Relaxed surfaces of Ba3Gd2O7 (I4/mmm)

Miller indices refer to the conventional cell with roughly a = 4.4 Å, c = 22.3 Å. A slab's termination, or an adsorbate's site, needn't be the most stable one. Unless it was free, the lattice is the bulk crystal's, which may come from another functional.

A (110) slab (12 Ba, 8 Gd and 28 O atoms, net moment 52 μB), relaxed in r2SCAN with the first 20 atoms held:
48
Lattice="6.2269 0 0 -3.1134 11.0137 0 0 0 28.2538" pbc="T T F"
O 0 0 12.57
Ba 3.113 0 12.57
Gd 0 2.199 12.57
Ba 3.113 4.069 12.57
O 0 4.408 12.57
O 3.113 6.606 12.57
Ba 0 6.945 12.57
Gd 3.113 8.815 12.57
O 1.557 2.164 14.127
O 4.67 2.164 14.127
O -1.557 8.85 14.127
O 1.557 8.85 14.127
Ba 0 0 15.684
O 3.113 0 15.684
Gd 3.113 2.199 15.684
Ba 0 4.069 15.684
O 3.113 4.408 15.684
O 0 6.606 15.684
Ba 3.113 6.945 15.684
Gd 0 8.815 15.684
O 0.669 2.218 8.007
O 5.558 2.218 8.007
O 0 10.979 8.912
Gd 3.113 2.144 9.378
O 0 6.652 9.406
Gd 0 8.862 9.423
Ba 0 4.202 9.741
Ba 0 0.063 9.794
O 3.113 4.382 9.805
Ba 3.113 6.769 9.765
O -1.601 8.917 10.797
O 1.601 8.917 10.797
O 1.569 1.962 10.865
O 4.658 1.962 10.865
O -1.569 9.052 17.389
O 1.569 9.052 17.389
O 1.601 2.096 17.457
O 4.626 2.096 17.457
O 3.113 6.632 18.448
Ba 3.113 4.245 18.489
Ba 0 6.812 18.513
Ba 0 10.951 18.46
Gd 0 2.152 18.83
O 0 4.362 18.848
Gd 3.113 8.869 18.875
O 0 0.035 19.341
O -0.669 8.796 20.246
O 0.669 8.796 20.246

A (110) slab (12 Ba, 8 Gd and 28 O atoms, net moment 52 μB), relaxed in r2SCAN with the first 24 atoms held:
48
Lattice="6.2269 0 0 -3.1134 11.0137 0 0 0 26.697" pbc="T T F"
O 1.557 2.164 11.013
O 4.67 2.164 11.013
O -1.557 8.85 11.013
O 1.557 8.85 11.013
O 0 0 12.57
Ba 3.113 0 12.57
Gd 0 2.199 12.57
Ba 3.113 4.069 12.57
O 0 4.408 12.57
O 3.113 6.606 12.57
Ba 0 6.945 12.57
Gd 3.113 8.815 12.57
O 1.557 2.164 14.127
O 4.67 2.164 14.127
O -1.557 8.85 14.127
O 1.557 8.85 14.127
Ba 0 0 15.684
O 3.113 0 15.684
Gd 3.113 2.199 15.684
Ba 0 4.069 15.684
O 3.113 4.408 15.684
O 0 6.606 15.684
Ba 3.113 6.945 15.684
Gd 0 8.815 15.684
O 0.669 2.136 8.137
O 5.557 2.136 8.137
O -2.444 8.877 8.137
O 2.444 8.877 8.137
O 3.113 0 9.481
Gd 3.113 2.185 9.507
Gd 0 8.829 9.507
O 3.113 4.347 9.699
O 0 6.667 9.699
Ba 0 0 9.806
Ba 0 4.21 9.78
Ba 3.113 6.803 9.78
O 1.602 2.021 17.531
O 4.625 2.021 17.531
O -1.512 8.993 17.531
O 1.512 8.993 17.531
Ba 3.113 0 18.362
Ba 3.113 4.241 18.419
Ba 0 6.772 18.419
O 0 4.364 18.784
O 3.113 6.65 18.784
Gd 0 2.128 18.888
Gd 3.113 8.886 18.888
O 0 0 19.596

A (107) slab (15 Ba, 10 Gd and 35 O atoms, net moment 64 μB), relaxed in r2SCAN with the first 20 atoms held:
60
Lattice="4.4031 0 0 -2.2015 18.9418 0 0 0 28.1206" pbc="T T F"
O 2.202 12.036 11.994
Gd 0 4.1 12.249
O 2.202 4.08 12.22
Ba 2.202 6.979 12.491
O 2.202 15.132 12.54
O 2.202 18.181 13.02
O 0 2.289 13.5
Ba 0 10.442 13.55
O 0 13.341 13.82
Gd 2.202 13.32 13.791
O 0 5.385 14.046
Ba 0 16.39 14.3
O 2.202 8.454 14.555
Gd 0 0.518 14.809
O 2.202 0.497 14.781
Ba 2.202 3.396 15.051
O 2.202 11.55 15.1
O 2.202 14.599 15.58
Ba 0 6.86 16.11
O 2.202 17.648 16.061
O 2.202 1.901 8.262
O 0 5.515 8.387
Gd 0 1.506 8.644
O 0 10.513 8.573
Ba 0 17.121 8.561
O 0 11.703 9.174
O 2.202 18.361 9.168
Ba 2.202 4.448 9.35
Gd 0 7.564 9.517
O 2.202 7.744 9.545
O 2.202 15.404 9.6
Ba 2.202 10.33 10.194
O 0 2.475 10.522
O 0 5.851 10.802
Ba 0 13.956 11.012
O 0 17.133 11.052
Gd 2.202 16.906 11.239
O 0 8.989 11.335
Ba 2.202 1.122 11.913
Gd 2.202 9.766 16.356
O 0 9.754 16.532
O 0 1.841 16.641
Ba 0 12.809 16.629
O 2.202 5.088 17.208
Gd 2.202 15.901 17.386
O 0 15.572 17.564
Ba 0 18.89 17.576
O 2.202 8.235 18.197
O 2.202 11.354 18.206
Ba 0 3.521 18.465
Gd 2.202 6.265 19.02
O 2.202 17.416 19.007
Ba 0 9.56 19.105
O 2.202 2.22 19.358
O 0 6.196 19.379
O 2.202 14.48 19.538
O 2.202 3.412 19.995
Gd 2.202 12.411 20.041
Ba 0 15.813 20.052
O 0 11.888 20.449

A (103) slab (18 Ba, 12 Gd and 42 O atoms, net moment 76 μB), relaxed in r2SCAN with the first 30 atoms held:
72
Lattice="4.4031 0 0 0 25.6844 0 0 0 27.1284" pbc="T T F"
Ba 2.202 2.559 11.472
Ba 0 15.401 11.472
O 0 7.181 11.676
O 2.202 20.023 11.676
Ba 2.202 11.803 11.881
Ba 0 24.645 11.881
O 0 4.193 12.452
O 2.202 17.036 12.452
O 2.202 9.037 12.789
Gd 0 9.067 12.807
O 0 21.879 12.789
Gd 2.202 21.909 12.807
O 0 1.136 13.185
O 2.202 13.979 13.185
Ba 2.202 6.049 13.564
Ba 0 18.891 13.564
O 0 10.961 13.943
O 2.202 23.803 13.943
Gd 0 3.031 14.321
O 2.202 3.061 14.34
O 0 15.903 14.34
Gd 2.202 15.873 14.321
O 0 7.904 14.677
O 2.202 20.747 14.677
Ba 2.202 0.295 15.248
Ba 0 13.137 15.248
O 0 4.917 15.452
O 2.202 17.759 15.452
Ba 2.202 9.539 15.657
Ba 0 22.381 15.657
Ba 0 1.25 8.354
O 0 8.551 8.445
Ba 2.202 13.989 8.418
O 0 24.196 8.436
O 2.202 11.363 8.494
O 0 7.239 8.709
Gd 0 11.089 8.895
Gd 2.202 24.063 8.907
O 2.202 19.998 9.144
O 2.202 0.462 9.481
O 0 13.214 9.545
O 0 3.054 9.833
O 2.202 15.873 9.851
Ba 0 20.914 10.142
Ba 2.202 8.094 10.164
Gd 0 5.172 10.528
Gd 2.202 18.024 10.468
O 2.202 5.447 10.609
O 0 18.179 10.694
O 2.202 23.245 10.841
O 0 10.348 10.868
O 0 1.694 16.288
O 2.202 14.592 16.26
O 2.202 6.761 16.435
O 0 19.493 16.519
Gd 2.202 19.768 16.6
Gd 0 6.916 16.661
Ba 2.202 4.026 16.987
Ba 0 16.846 16.965
O 0 9.067 17.277
O 2.202 21.886 17.295
O 2.202 11.726 17.583
O 0 24.478 17.648
O 0 4.942 17.985
Gd 0 0.877 18.221
Gd 2.202 13.851 18.233
O 2.202 17.701 18.42
O 0 13.577 18.635
O 2.202 0.744 18.693
Ba 0 10.951 18.711
O 2.202 16.389 18.683
Ba 2.202 23.69 18.774

A (105) slab (12 Ba, 8 Gd and 28 O atoms, net moment 50 μB), relaxed in r2SCAN with the first 17 atoms held:
48
Lattice="4.4031 0 0 -2.2015 15.5715 0 0 0 28.047" pbc="T T F"
O 2.202 1.561 12.601
O 0 4.672 12.598
O 0 7.816 12.627
O 0 10.903 12.599
O 0 13.989 12.571
Ba 2.202 15.337 13.918
O 2.202 12.433 14.129
Gd 0 6.235 14.159
O 2.202 6.26 14.184
Ba 2.202 9.346 14.156
Gd 0 12.458 14.154
Ba 2.202 3.356 14.394
O 0 1.56 15.712
O 0 4.703 15.741
O 0 7.79 15.713
O 0 10.877 15.686
O 0 14.02 15.715
O 2.202 12.83 7.37
O 0 2.631 7.633
Gd 0 12.398 7.867
Gd 2.202 2.997 8.071
Ba 2.202 15.456 8.199
Ba 2.202 9.073 8.356
O 0 10.411 8.627
O 2.202 1.043 8.967
O 0 13.584 9.617
O 0 7.625 9.652
O 2.202 4.035 9.913
O 2.202 9.688 10.777
O 2.202 15.507 10.912
Ba 0 2.82 10.964
Gd 0 9.323 11.043
Gd 0 15.511 11.013
Ba 2.202 6.246 11.221
Ba 2.202 12.501 11.204
Ba 2.202 12.296 16.889
Ba 2.202 6.225 17.024
Ba 2.202 0.45 17.144
O 2.202 3.156 17.234
Gd 0 3.211 17.324
Gd 0 9.374 17.29
O 2.202 9.512 17.426
O 0 5.359 18.162
O 2.202 15.125 18.535
O 0 0.88 18.712
O 0 11.251 18.734
O 0 9.012 19.595
Ba 2.202 10.17 19.992
